Relaxed structures: P4/nmm PbClF(001) on P-43m Cu3TaSe4(100)

4 cells of PbClF(001) on 2 of Cu3TaSe4(100), with [010] along [011]; the film is strained by −2.8% and −2.8% in the plane and +3.9% along its normal. The learned potential PET-MAD placed the film on the substrate, for up to three pairs of terminations. DFT then relaxed up to 6 Å on each side of the interface, with the rest of the substrate held and the rest of the film rigid, and the same atoms of each slab alone.

The interface (24 Cl, 24 Cu, 24 F, 24 Pb, 32 Se and 8 Ta atoms), relaxed in r2SCAN+rVV10:
136
Lattice="5.6194 5.6194 0 -5.6194 5.6194 0 0 0 57.6" pbc="T T F"
Cu 2.8 2.812 6.966
Se 1.371 1.375 8.095
Se -1.388 4.231 8.058
Se 4.24 4.24 8.093
Se 1.387 7.006 8.054
Ta 2.807 8.429 9.391
Ta 2.806 2.809 9.541
Cu -0.005 2.867 9.492
Cu -2.756 5.614 9.488
Cu 2.743 5.622 9.489
Cu 0 8.363 9.489
Se 1.39 4.224 10.93
Se -1.399 7.009 10.927
Se 4.202 7.028 10.851
Se 1.407 9.823 10.854
Cu -2.81 2.81 12.289
Cu 2.81 2.81 12.289
Se 1.397 1.397 13.686
Se -1.397 4.222 13.686
Se 4.222 4.222 13.686
Se 1.397 7.017 13.686
Ta -2.81 2.81 15.098
Cu 0 2.81 15.098
Ta 2.81 2.81 15.098
Cu -2.81 5.619 15.098
Cu 2.81 5.619 15.098
Cu 0 8.429 15.098
Se -1.397 1.397 16.511
Se -4.222 4.222 16.511
Se 1.397 4.222 16.511
Se -1.397 7.017 16.511
Cu -2.81 2.81 17.908
Cu 2.81 2.81 17.908
Se 1.397 1.397 19.305
Se -1.397 4.222 19.305
Se 4.222 4.222 19.305
Se 1.397 7.017 19.305
Ta -2.81 2.81 20.718
Cu 0 2.81 20.718
Ta 2.81 2.81 20.718
Cu -2.81 5.619 20.718
Cu 2.81 5.619 20.718
Cu 0 8.429 20.718
Se -1.397 1.397 22.13
Se -4.222 4.222 22.13
Se 1.397 4.222 22.13
Se -1.397 7.017 22.13
Cu -2.808 2.811 23.5
Cu 2.811 2.811 23.551
Se -1.386 4.232 24.875
Se 1.391 7.009 24.876
Se 4.212 4.211 24.956
Se -4.207 7.031 24.957
Ta -2.807 2.811 26.26
Cu 0.011 2.869 26.324
Cu -2.748 5.63 26.323
Cu 2.755 5.613 26.324
Cu -0.006 8.374 26.324
Ta -2.807 8.431 26.41
Se -1.383 1.388 27.673
Se -4.23 4.236 27.673
Se 1.39 4.234 27.762
Se -1.384 7.009 27.762
Cu -2.805 2.814 28.948
Cl 1.384 1.386 30.317
Cl -1.438 4.182 30.307
Cl 4.24 4.241 30.317
Cl 1.443 7.064 30.306
Pb 1.444 4.183 31.362
Pb -1.439 7.064 31.362
Pb -1.362 1.368 31.486
Pb -4.252 4.259 31.485
F 2.811 2.813 32.922
F 0.003 5.624 32.892
F -0.02 8.428 32.949
F 0.002 0.004 33.004
F -2.807 2.814 32.966
F 0.025 2.819 32.95
F -2.803 5.647 32.951
F 2.808 5.601 32.952
Pb -1.392 4.229 34.444
Pb 1.397 7.019 34.444
Pb 1.419 1.422 34.514
Pb 4.205 4.205 34.513
Cl -1.402 1.409 35.585
Cl -4.212 4.218 35.585
Cl 1.408 4.218 35.585
Cl -1.402 7.028 35.585
Cl -1.402 4.216 37.777
Cl -4.212 7.026 37.777
Cl 1.408 7.026 37.777
Cl -1.402 9.835 37.777
Pb -1.405 1.406 38.885
Pb -4.215 4.216 38.885
Pb 1.404 4.216 38.885
Pb -1.405 7.026 38.885
F -0.001 2.808 40.416
F 2.807 2.809 40.417
F -2.811 5.618 40.416
F -0.003 5.619 40.417
F 2.809 5.618 40.416
F 5.616 5.619 40.417
F -0.001 8.428 40.416
F 2.807 8.428 40.417
Pb 1.407 1.409 41.949
Pb -1.403 4.219 41.949
Pb 4.217 4.219 41.949
Pb 1.407 7.028 41.949
Cl -1.402 1.409 43.057
Cl -4.212 4.218 43.057
Cl 1.408 4.218 43.057
Cl -1.402 7.028 43.057
Cl -1.402 4.216 45.249
Cl -4.212 7.026 45.249
Cl 1.408 7.026 45.249
Cl -1.402 9.835 45.249
Pb -1.404 1.408 46.375
Pb -4.213 4.218 46.375
Pb 1.406 4.218 46.375
Pb -1.404 7.027 46.375
F -2.806 2.812 47.915
F 0.004 2.811 47.908
F -5.616 5.622 47.915
F -2.805 5.621 47.908
F 0.004 5.622 47.915
F 2.814 5.621 47.908
F -2.806 8.431 47.915
F 0.004 8.431 47.908
Pb 1.406 1.406 49.455
Pb -1.403 4.216 49.455
Pb 4.216 4.215 49.455
Pb 1.406 7.025 49.455
Cl -1.397 1.403 50.616
Cl -4.207 4.213 50.616
Cl 1.412 4.213 50.616
Cl -1.397 7.022 50.616

The strained slab of P4/nmm PbClF(001) alone (24 Cl, 24 F and 24 Pb atoms), relaxed in r2SCAN+rVV10:
72
Lattice="5.6194 5.6194 0 -5.6194 5.6194 0 0 0 33.6" pbc="T T F"
Cl 1.409 1.41 6.635
Cl -1.4 4.22 6.636
Cl 4.219 4.219 6.635
Cl 1.408 7.03 6.632
Pb -1.404 1.409 7.791
Pb -4.212 4.219 7.79
Pb 1.407 4.219 7.79
Pb -1.403 7.029 7.789
F 0.003 0.004 9.318
F -2.809 2.813 9.319
F 0.002 2.814 9.318
F 2.813 2.813 9.316
F -2.807 5.623 9.319
F 0.002 5.622 9.317
F 2.811 5.623 9.32
F 0.002 8.432 9.317
Pb 1.407 1.41 10.848
Pb -1.403 4.218 10.848
Pb 4.216 4.217 10.848
Pb 1.405 7.028 10.848
Cl -1.403 1.408 11.967
Cl -4.213 4.218 11.967
Cl 1.407 4.218 11.967
Cl -1.403 7.028 11.967
Cl 1.406 1.406 14.159
Cl -1.403 4.216 14.159
Cl 4.216 4.216 14.159
Cl 1.407 7.025 14.159
Pb -1.407 1.406 15.267
Pb -4.216 4.216 15.267
Pb 1.403 4.216 15.267
Pb -1.407 7.025 15.267
F -0.002 2.808 16.798
F 2.806 2.808 16.799
F -2.812 5.618 16.798
F -0.004 5.618 16.799
F 2.808 5.618 16.798
F 5.615 5.618 16.799
F -0.002 8.427 16.798
F 2.806 8.428 16.799
Pb 1.406 1.409 18.331
Pb -1.404 4.218 18.331
Pb 4.215 4.218 18.331
Pb 1.406 7.028 18.331
Cl -1.403 1.408 19.439
Cl -4.213 4.218 19.439
Cl 1.407 4.218 19.439
Cl -1.403 7.028 19.439
Cl 1.406 1.406 21.631
Cl -1.403 4.216 21.631
Cl 4.216 4.216 21.631
Cl 1.407 7.025 21.631
Pb -1.405 1.407 22.757
Pb -4.215 4.217 22.757
Pb 1.405 4.217 22.757
Pb -1.405 7.027 22.757
F 0.003 0.002 24.297
F -2.807 2.812 24.297
F 0.003 2.811 24.29
F 2.812 2.812 24.297
F -2.806 5.621 24.29
F 0.003 5.621 24.297
F 2.813 5.62 24.29
F 0.003 8.43 24.29
Pb 1.405 1.405 25.837
Pb -1.404 4.215 25.837
Pb 4.215 4.215 25.837
Pb 1.405 7.025 25.837
Cl -1.399 1.402 26.998
Cl -4.208 4.212 26.998
Cl 1.411 4.212 26.998
Cl -1.399 7.022 26.998
